Relaxed structures from a DFT study of the aqueous cleavage of the Si-O bond of Si(OSi(OH)3)2F-OSi(OH)3 (a cluster model of SiO2) by HF; 3 further explicit waters

They can include metastable forms and fragments. Learned potentials proposed many of the starting structures.

The reactants' complex (2 F, 16 H, 15 O and 4 Si atoms, singlet), relaxed in B3LYP-D4 in a continuum of water:
37
pbc="F F F"
O -4.258 1.217 0.503
Si -2.792 0.515 0.553
O -2.639 -0.299 1.949
O -1.682 1.713 0.427
O -2.584 -0.488 -0.727
Si -1.605 -1.453 -1.569
F -2.503 -2.219 -2.646
O -0.926 -2.57 -0.633
Si -0.115 -2.95 0.739
O 1.467 -3.159 0.444
O -0.787 -4.36 1.207
O -0.38 -1.778 1.848
O -0.506 -0.609 -2.384
Si 0.627 0.562 -2.513
O 0.1 1.777 -1.544
O 2.11 0.054 -2.129
O 0.757 1.012 -4.076
F 1.39 0.008 2.346
O 1.85 3.211 -0.061
O 0.439 2.162 1.93
O 2.799 -0.811 0.3
H -5.046 0.688 0.698
H -1.847 -0.891 2.021
H -1.116 1.752 -0.392
H 2.043 -2.355 0.352
H -0.445 -4.796 2.001
H 0.329 -1.102 2.065
H 0.773 2.361 -1.11
H 2.342 -0.235 -1.205
H -0.027 1.34 -4.541
H 0.873 1.193 2.131
H 2.773 2.914 -0.116
H 1.88 4.178 -0.143
H 1.018 2.612 1.244
H -0.438 2 1.468
H 2.371 -0.399 1.096
H 3.755 -0.797 0.464

The products' complex (2 F, 16 H, 15 O and 4 Si atoms, singlet), relaxed in B3LYP-D4 in a continuum of water:
37
pbc="F F F"
O 2.496 2.799 1.917
Si 1.461 1.581 1.589
O 0.895 0.978 2.975
O 0.222 2.044 0.633
O 2.37 0.487 0.779
Si 2.94 -0.465 -0.357
F 4.477 -0.768 -0.075
O 2.157 -1.845 -0.511
Si 0.805 -2.713 -0.158
O 1.008 -4.059 -1.053
O 0.734 -3.088 1.416
O -0.479 -1.835 -0.641
O -2.199 1.656 -2.231
Si -0.817 1.132 -2.902
O 0.405 1.853 -2.042
O -0.623 -0.48 -2.95
O -0.792 1.557 -4.48
F 2.929 0.303 -1.761
O -2.431 1.601 0.466
O -2.361 -1.022 1.021
O -0.524 -1.288 2.968
H 2.169 3.586 2.379
H 0.337 0.153 2.98
H 0.334 2.042 -0.353
H 0.325 -4.746 -1.023
H 0.312 -2.453 2.055
H -1.216 -1.568 -0.017
H 1.317 1.594 -2.25
H -0.573 -0.984 -2.098
H -0.923 2.488 -4.712
H -2.325 1.658 -1.247
H -3.011 2.236 0.913
H -1.503 1.845 0.707
H -2.52 -0.058 0.841
H -3.225 -1.46 0.997
H -1.324 -1.186 2.39
H -0.846 -1.576 3.836

An intermediate (2 F, 16 H, 15 O and 4 Si atoms, singlet), relaxed in B3LYP-D4 in a continuum of water:
37
pbc="F F F"
O 2.711 -0.879 1.843
Si 1.914 0.479 1.45
O 2.75 1.654 2.217
O 1.978 0.816 -0.168
O 0.357 0.503 1.914
Si -1.082 -0.093 1.329
F -2.127 -0.829 2.357
O -0.385 -1.621 0.904
Si -0.063 -3.163 1.05
O -0.601 -3.849 -0.352
O 1.572 -3.28 1.208
O -0.684 -3.947 2.346
O -1.484 0.21 -0.267
Si -1.199 -0.524 -1.679
O -1.866 -1.99 -1.895
O -1.868 0.473 -2.806
O 0.443 -0.579 -1.852
F -1.857 1.395 1.761
O -0.535 2.887 -2.976
O -0.631 3.675 1.073
O 0.9 3.124 -0.879
H 2.341 -1.763 1.613
H 2.416 2.563 2.174
H 1.492 0.225 -0.803
H -0.607 -4.811 -0.469
H 1.983 -4.109 1.497
H -1.642 -4.088 2.395
H -1.469 -2.748 -1.404
H -2.076 0.119 -3.685
H 0.833 -0.959 -2.654
H 0.277 3.357 -0.082
H -1.078 2.063 -2.961
H -1.172 3.617 -3.027
H -0.117 3.974 1.84
H -1.083 2.848 1.366
H 1.346 2.248 -0.656
H 0.314 3.002 -1.72

An intermediate (2 F, 16 H, 15 O and 4 Si atoms, singlet), relaxed in B3LYP-D4 in a continuum of water:
37
pbc="F F F"
O -0.86 -2.739 -2.209
Si 0.498 -1.949 -1.742
O 1.848 -2.515 -2.457
O 0.359 -0.377 -2.145
O 0.56 -2.162 -0.135
Si 0.367 -1.475 1.328
F -0.46 -2.337 2.414
O 0.597 0.128 1.502
Si 1.628 1.28 2.005
O 2.128 1.099 3.543
O 0.646 2.604 1.967
O 2.918 1.381 1.029
O -1.491 -0.913 0.741
Si -2.142 0.596 0.441
O -1.485 1.165 -0.939
O -1.963 1.634 1.669
O -3.76 0.416 0.324
F 1.834 -1.941 1.949
O 2.158 1.471 -1.57
O 0.303 3.308 -0.875
O -2.718 -2.975 -0.148
H -1.09 -2.8 -3.148
H 2.147 -3.419 -2.273
H 1.118 0.26 -1.992
H 2.879 0.52 3.741
H 0.88 3.404 2.462
H 2.755 1.38 0.05
H -0.867 0.579 -1.446
H -1.085 2.047 1.824
H -4.131 -0.077 -0.424
H -0.441 2.671 -0.957
H -2.057 -1.718 0.455
H 1.539 2.241 -1.434
H 0.462 3.33 0.087
H 2.796 1.746 -2.247
H -3.645 -2.823 -0.393
H -2.225 -3.038 -0.996
